Relaxed structures from a DFT study of a single Cu adatom at a B step (with a triangular microfacet), with W in every second site of its edge, of Cu(111)

They can include metastable forms and reference structures, such as a clean host or a free molecule. Learned potentials proposed many of the starting structures, and made any amorphous part.

A clean slab (Cu94W2), relaxed in r2SCAN+rVV10 with the first 48 atoms held:
96
Lattice="10.0709 0 0 0 11.8092 0 0 0 24.2" pbc="T T F"
Cu -0.001 4.294 2
Cu 2.517 4.294 2
Cu 5.035 4.294 2
Cu 7.553 4.294 2
Cu 1.258 6.441 2.38
Cu 3.776 6.441 2.38
Cu 6.294 6.441 2.38
Cu 8.811 6.441 2.38
Cu -0.001 8.588 2.759
Cu 2.517 8.588 2.759
Cu 5.035 8.588 2.759
Cu 7.553 8.588 2.759
Cu 1.258 10.736 3.139
Cu 3.776 10.736 3.139
Cu 6.294 10.736 3.139
Cu 8.811 10.736 3.139
Cu -0.001 1.074 3.518
Cu 2.517 1.074 3.518
Cu 5.035 1.074 3.518
Cu 7.553 1.074 3.518
Cu 1.258 3.221 3.898
Cu 3.776 3.221 3.898
Cu 6.294 3.221 3.898
Cu 8.811 3.221 3.898
Cu -0.001 5.368 4.277
Cu 2.517 5.368 4.277
Cu 5.035 5.368 4.277
Cu 7.553 5.368 4.277
Cu 1.258 7.515 4.657
Cu 3.776 7.515 4.657
Cu 6.294 7.515 4.657
Cu 8.811 7.515 4.657
Cu -0.001 9.662 5.037
Cu 2.517 9.662 5.037
Cu 5.035 9.662 5.037
Cu 7.553 9.662 5.037
Cu 1.258 0 5.416
Cu 3.776 0 5.416
Cu 6.294 0 5.416
Cu 8.811 0 5.416
Cu -0.001 2.147 5.796
Cu 2.517 2.147 5.796
Cu 5.035 2.147 5.796
Cu 7.553 2.147 5.796
Cu 1.258 4.294 6.175
Cu 3.776 4.294 6.175
Cu 6.294 4.294 6.175
Cu 8.811 4.294 6.175
Cu 2.518 6.451 6.543
Cu 5.034 6.451 6.543
Cu 7.553 6.45 6.543
Cu 10.07 6.45 6.543
Cu 1.258 8.588 6.916
Cu 3.776 8.59 6.927
Cu 6.294 8.588 6.916
Cu 8.811 8.59 6.927
Cu 0.001 10.723 7.308
Cu 2.516 10.723 7.308
Cu 5.036 10.723 7.308
Cu 7.551 10.723 7.308
Cu 1.258 1.068 7.676
Cu 3.776 1.063 7.674
Cu 6.294 1.068 7.676
Cu 8.811 1.063 7.674
Cu 0 3.219 8.06
Cu 2.517 3.219 8.06
Cu 5.035 3.219 8.06
Cu 7.552 3.219 8.06
Cu 1.258 5.373 8.404
Cu 3.776 5.389 8.43
Cu 6.294 5.373 8.404
Cu 8.811 5.389 8.43
Cu 0.004 7.579 8.856
Cu 2.512 7.579 8.856
Cu 5.04 7.579 8.856
Cu 7.548 7.579 8.856
Cu 1.258 9.69 9.209
Cu 3.776 9.68 9.228
Cu 6.294 9.69 9.209
Cu 8.811 9.68 9.228
Cu 2.521 0.001 9.559
Cu 5.031 0.001 9.559
Cu 7.557 0.001 9.559
Cu 10.066 0.001 9.559
Cu 1.258 2.118 9.926
Cu 3.776 2.128 9.93
Cu 6.294 2.118 9.926
Cu 8.811 2.129 9.931
Cu 2.518 4.247 10.338
Cu 5.034 4.247 10.338
Cu 7.554 4.247 10.338
Cu 10.069 4.247 10.338
Cu 1.258 6.368 10.63
Cu 6.294 6.368 10.63
W 3.776 6.446 10.754
W 8.811 6.446 10.754

A clean slab (Cu94W2), relaxed in PBEsol with the first 48 atoms held:
96
Lattice="10.08 0 0 0 11.8198 0 0 0 24.2218" pbc="T T F"
Cu -0.001 4.298 2.002
Cu 2.519 4.298 2.002
Cu 5.039 4.298 2.002
Cu 7.559 4.298 2.002
Cu 1.259 6.447 2.382
Cu 3.779 6.447 2.382
Cu 6.299 6.447 2.382
Cu 8.819 6.447 2.382
Cu -0.001 8.596 2.762
Cu 2.519 8.596 2.762
Cu 5.039 8.596 2.762
Cu 7.559 8.596 2.762
Cu 1.259 10.745 3.142
Cu 3.779 10.745 3.142
Cu 6.299 10.745 3.142
Cu 8.819 10.745 3.142
Cu -0.001 1.075 3.521
Cu 2.519 1.075 3.521
Cu 5.039 1.075 3.521
Cu 7.559 1.075 3.521
Cu 1.259 3.224 3.901
Cu 3.779 3.224 3.901
Cu 6.299 3.224 3.901
Cu 8.819 3.224 3.901
Cu -0.001 5.373 4.281
Cu 2.519 5.373 4.281
Cu 5.039 5.373 4.281
Cu 7.559 5.373 4.281
Cu 1.259 7.522 4.661
Cu 3.779 7.522 4.661
Cu 6.299 7.522 4.661
Cu 8.819 7.522 4.661
Cu -0.001 9.671 5.041
Cu 2.519 9.671 5.041
Cu 5.039 9.671 5.041
Cu 7.559 9.671 5.041
Cu 1.259 0 5.421
Cu 3.779 0 5.421
Cu 6.299 0 5.421
Cu 8.819 0 5.421
Cu -0.001 2.149 5.801
Cu 2.519 2.149 5.801
Cu 5.039 2.149 5.801
Cu 7.559 2.149 5.801
Cu 1.259 4.298 6.181
Cu 3.779 4.298 6.181
Cu 6.299 4.298 6.181
Cu 8.819 4.298 6.181
Cu -0.001 6.458 6.549
Cu 2.519 6.458 6.549
Cu 5.039 6.458 6.549
Cu 7.559 6.458 6.549
Cu 1.259 8.595 6.924
Cu 3.779 8.597 6.938
Cu 6.299 8.595 6.924
Cu 8.819 8.597 6.938
Cu 0.001 10.735 7.311
Cu 2.518 10.735 7.311
Cu 5.041 10.735 7.311
Cu 7.558 10.735 7.311
Cu 1.259 1.072 7.683
Cu 3.779 1.066 7.681
Cu 6.299 1.072 7.683
Cu 8.819 1.066 7.681
Cu 0 3.22 8.067
Cu 2.519 3.22 8.067
Cu 5.04 3.22 8.067
Cu 7.559 3.22 8.067
Cu 1.259 5.377 8.41
Cu 3.779 5.396 8.435
Cu 6.299 5.377 8.41
Cu 8.819 5.396 8.435
Cu 0.004 7.589 8.88
Cu 2.515 7.589 8.88
Cu 5.043 7.589 8.88
Cu 7.555 7.589 8.88
Cu 1.259 9.705 9.21
Cu 3.779 9.694 9.23
Cu 6.299 9.705 9.21
Cu 8.819 9.694 9.23
Cu 2.524 0.003 9.563
Cu 5.035 0.003 9.563
Cu 7.564 0.003 9.563
Cu 10.075 0.003 9.563
Cu 1.259 2.116 9.937
Cu 3.779 2.127 9.942
Cu 6.299 2.116 9.937
Cu 8.819 2.127 9.942
Cu 2.523 4.241 10.348
Cu 5.036 4.241 10.348
Cu 7.562 4.241 10.348
Cu 10.076 4.241 10.348
Cu 1.259 6.359 10.648
Cu 6.299 6.359 10.648
W 3.779 6.403 10.707
W 8.819 6.403 10.707

A clean slab (Cu94W2), relaxed in RPBE with the first 48 atoms held:
96
Lattice="10.3891 0 0 0 12.1823 0 0 0 24.9647" pbc="T T F"
Cu -0.001 4.43 2.063
Cu 2.597 4.43 2.063
Cu 5.194 4.43 2.063
Cu 7.791 4.43 2.063
Cu 1.298 6.645 2.455
Cu 3.895 6.645 2.455
Cu 6.492 6.645 2.455
Cu 9.09 6.645 2.455
Cu -0.001 8.86 2.846
Cu 2.597 8.86 2.846
Cu 5.194 8.86 2.846
Cu 7.791 8.86 2.846
Cu 1.298 11.075 3.238
Cu 3.895 11.075 3.238
Cu 6.492 11.075 3.238
Cu 9.09 11.075 3.238
Cu -0.001 1.107 3.629
Cu 2.597 1.107 3.629
Cu 5.194 1.107 3.629
Cu 7.791 1.107 3.629
Cu 1.298 3.322 4.021
Cu 3.895 3.322 4.021
Cu 6.492 3.322 4.021
Cu 9.09 3.322 4.021
Cu -0.001 5.537 4.413
Cu 2.597 5.537 4.413
Cu 5.194 5.537 4.413
Cu 7.791 5.537 4.413
Cu 1.298 7.752 4.804
Cu 3.895 7.752 4.804
Cu 6.492 7.752 4.804
Cu 9.09 7.752 4.804
Cu -0.001 9.967 5.196
Cu 2.597 9.967 5.196
Cu 5.194 9.967 5.196
Cu 7.791 9.967 5.196
Cu 1.298 0 5.587
Cu 3.895 0 5.587
Cu 6.492 0 5.587
Cu 9.09 0 5.587
Cu -0.001 2.215 5.979
Cu 2.597 2.215 5.979
Cu 5.194 2.215 5.979
Cu 7.791 2.215 5.979
Cu 1.298 4.43 6.37
Cu 3.895 4.43 6.37
Cu 6.492 4.43 6.37
Cu 9.09 4.43 6.37
Cu 0 6.655 6.746
Cu 2.596 6.655 6.746
Cu 5.195 6.655 6.746
Cu 7.79 6.655 6.746
Cu 1.298 8.856 7.136
Cu 3.895 8.858 7.146
Cu 6.493 8.856 7.136
Cu 9.09 8.858 7.146
Cu 0.001 11.065 7.529
Cu 2.595 11.065 7.529
Cu 5.195 11.065 7.529
Cu 7.79 11.065 7.529
Cu 1.298 1.107 7.913
Cu 3.895 1.101 7.912
Cu 6.493 1.107 7.913
Cu 9.09 1.101 7.912
Cu 0.001 3.323 8.312
Cu 2.595 3.323 8.312
Cu 5.195 3.323 8.312
Cu 7.79 3.323 8.312
Cu 1.298 5.546 8.669
Cu 6.493 5.546 8.669
Cu 3.895 5.562 8.685
Cu 9.09 5.562 8.685
Cu 0.002 7.82 9.154
Cu 2.594 7.82 9.154
Cu 5.197 7.82 9.154
Cu 7.789 7.82 9.154
Cu 1.298 10.005 9.482
Cu 3.895 9.994 9.505
Cu 6.493 10.005 9.482
Cu 9.09 9.994 9.505
Cu 2.601 0.005 9.851
Cu 5.19 0.005 9.851
Cu 7.795 0.005 9.851
Cu 10.384 0.005 9.851
Cu 1.298 2.188 10.236
Cu 3.895 2.196 10.24
Cu 6.493 2.188 10.236
Cu 9.09 2.196 10.24
Cu 2.602 4.379 10.667
Cu 5.188 4.379 10.667
Cu 7.797 4.379 10.667
Cu 10.383 4.379 10.667
Cu 1.298 6.557 10.979
W 3.895 6.599 11.027
Cu 6.493 6.557 10.979
W 9.09 6.599 11.027
